Relaxed structures: P4mm BaTiO3(100) on R-3m NaTmS2(10-14)

2 cells of BaTiO3(100) on 1 of NaTmS2(10-14), with [010] along [1-210]; the film is strained by −1.6% and −2.0% in the plane and +3.2% along its normal. The learned potential PET-MAD placed the film on the substrate, for up to three pairs of terminations. DFT then relaxed up to 6 Å on each side of the interface, with the rest of the substrate held and the rest of the film rigid, and the same atoms of each slab alone.

The strained slab of P4mm BaTiO3(100) alone (10 Ba, 30 O and 10 Ti atoms), relaxed in r2SCAN+rVV10:
50
Lattice="3.896 0 0 0 7.9459 0 0 0 32" pbc="T T F"
O 1.97 0.048 6.943
O 0.036 2.004 6.918
O 1.97 4.021 6.943
O 0.036 5.977 6.919
Ti 1.906 1.846 7.048
Ti 1.905 5.819 7.048
O 1.947 1.947 8.942
Ba 3.886 3.896 8.87
O 1.947 5.92 8.943
Ba 3.886 7.869 8.871
Ti 1.94 1.855 10.976
O 3.889 1.961 10.962
O 1.941 3.967 10.964
Ti 1.94 5.828 10.976
O 3.889 5.934 10.962
O 1.941 7.94 10.965
O 1.941 1.946 12.962
Ba 3.889 3.887 12.963
O 1.941 5.919 12.962
Ba 3.889 7.859 12.963
O 1.94 0.015 15.015
Ti 1.941 1.842 15.017
O 3.888 1.981 15.015
O 1.94 3.988 15.015
Ti 1.941 5.815 15.017
O 3.888 5.954 15.015
O 1.941 1.946 17.066
Ba 3.889 3.887 17.068
O 1.941 5.919 17.066
Ba 3.889 7.859 17.068
O 1.94 0.015 19.12
Ti 1.941 1.842 19.122
O 3.888 1.981 19.12
O 1.94 3.988 19.12
Ti 1.941 5.815 19.122
O 3.888 5.954 19.12
O 1.941 1.944 21.11
Ba 3.889 3.896 21.106
O 1.941 5.917 21.11
Ba 3.889 7.869 21.106
Ti 1.936 1.896 23.183
O 3.889 1.944 23.163
O 1.942 3.936 23.176
Ti 1.936 5.869 23.183
O 3.889 5.917 23.163
O 1.942 7.909 23.176
O 1.941 1.939 25.096
Ba 3.889 3.903 25.073
O 1.941 5.912 25.096
Ba 3.889 7.876 25.073

The interface (10 Ba, 7 Na, 30 O, 14 S, 10 Ti and 7 Tm atoms), relaxed in r2SCAN+rVV10:
78
Lattice="3.896 0 0 0 7.9459 0 0 0 51.84" pbc="T T F"
S 1.951 6.443 6.743
Na 0.003 4.378 6.873
Tm 0.001 0.276 7.042
S 1.949 2.208 6.954
S 0 0.431 9.69
Tm 1.948 2.361 9.688
Na 1.947 6.289 9.682
S 3.895 4.237 9.781
Na 0 0.305 12.541
S 1.948 2.413 12.457
Tm 0 4.278 12.541
S 1.948 6.143 12.624
S 0 4.323 15.238
Na 1.948 2.215 15.322
Tm 1.948 6.188 15.322
S 0 0.107 15.405
S 1.948 6.233 18.02
Tm 0 0.152 18.103
Na 0 4.125 18.103
S 1.948 2.018 18.186
S 0 0.21 20.784
Tm 1.948 2.098 20.884
Na 1.948 6.001 20.881
S 0 3.909 21.042
Na 0 7.885 23.507
S 1.948 2.071 23.634
S 1.948 5.847 23.705
Tm 0 4.006 23.888
O 0 3.948 26.062
Ba 1.948 2.039 26.673
Ba 1.948 5.893 26.694
O 0 0.001 26.837
Ti 0.001 7.926 28.618
O 0 2.045 28.723
O 1.948 3.973 28.666
O 0 5.912 28.727
O 1.948 0.003 28.8
Ti 0 3.955 28.919
Ba 1.948 1.885 30.791
O 0 3.975 30.761
Ba 1.948 6.024 30.794
O 0 0.013 30.889
O 1.948 0.046 32.832
O 0 2.053 32.831
Ti 0.001 3.88 32.834
O 1.948 4.019 32.832
O 0 6.026 32.831
Ti 0.001 7.853 32.834
O 0.001 0.011 34.883
Ba 1.949 1.952 34.884
O 0.001 3.984 34.883
Ba 1.949 5.925 34.884
O 1.948 0.046 36.936
O 0 2.053 36.936
Ti 0.001 3.88 36.938
O 1.948 4.019 36.936
O 0 6.026 36.936
Ti 0.001 7.853 36.938
O 0.001 0.011 38.987
Ba 1.949 1.952 38.989
O 0.001 3.984 38.987
Ba 1.949 5.925 38.989
O 1.961 0.035 40.991
O 0.008 2.04 40.987
Ti 3.879 3.888 40.972
O 1.961 4.008 40.991
O 0.008 6.013 40.987
Ti 3.879 7.861 40.972
O 0.008 0.012 43.003
O 0.008 3.985 43.003
Ba 1.943 1.958 43.071
Ba 1.943 5.931 43.071
Ti 3.854 3.884 44.901
Ti 3.854 7.857 44.901
O 2 0.068 45.044
O 0.035 2.086 45.013
O 2 4.041 45.044
O 0.035 6.059 45.013

The strained slab of P4mm BaTiO3(100) alone (10 Ba, 30 O and 10 Ti atoms), relaxed in r2SCAN+rVV10:
50
Lattice="3.896 0 0 0 7.9459 0 0 0 32" pbc="T T F"
O 0 0.026 6.9
Ba 1.949 2.002 6.927
O 0 3.999 6.9
Ba 1.949 5.975 6.927
Ti 0.005 0.009 8.819
O 1.947 0.025 8.838
O 0 2.016 8.828
Ti 0.005 3.982 8.819
O 1.947 3.998 8.838
O 0 5.989 8.828
O 0 0.033 10.882
Ba 1.95 1.993 10.893
O 0 4.006 10.882
Ba 1.95 5.965 10.893
O 1.949 0.072 12.881
O 0.001 2.079 12.881
Ti 0.001 3.906 12.883
O 1.949 4.045 12.881
O 0.001 6.052 12.881
Ti 0.001 7.879 12.883
O 0.001 0.038 14.932
Ba 1.949 1.978 14.934
O 0.001 4.01 14.932
Ba 1.949 5.951 14.934
O 1.949 0.072 16.986
O 0.001 2.079 16.985
Ti 0.001 3.906 16.988
O 1.949 4.045 16.986
O 0.001 6.052 16.985
Ti 0.001 7.879 16.988
O 0.001 0.038 19.037
Ba 1.949 1.978 19.038
O 0.001 4.01 19.037
Ba 1.949 5.951 19.038
O 1.961 0.061 21.041
O 0.009 2.066 21.037
Ti 3.88 3.914 21.022
O 1.961 4.034 21.041
O 0.009 6.039 21.037
Ti 3.88 7.887 21.022
O 0.009 0.038 23.052
Ba 1.943 1.984 23.121
O 0.009 4.011 23.052
Ba 1.943 5.957 23.121
Ti 3.855 3.91 24.951
Ti 3.855 7.883 24.951
O 2.001 0.094 25.094
O 0.036 2.112 25.063
O 2.001 4.067 25.094
O 0.036 6.085 25.063
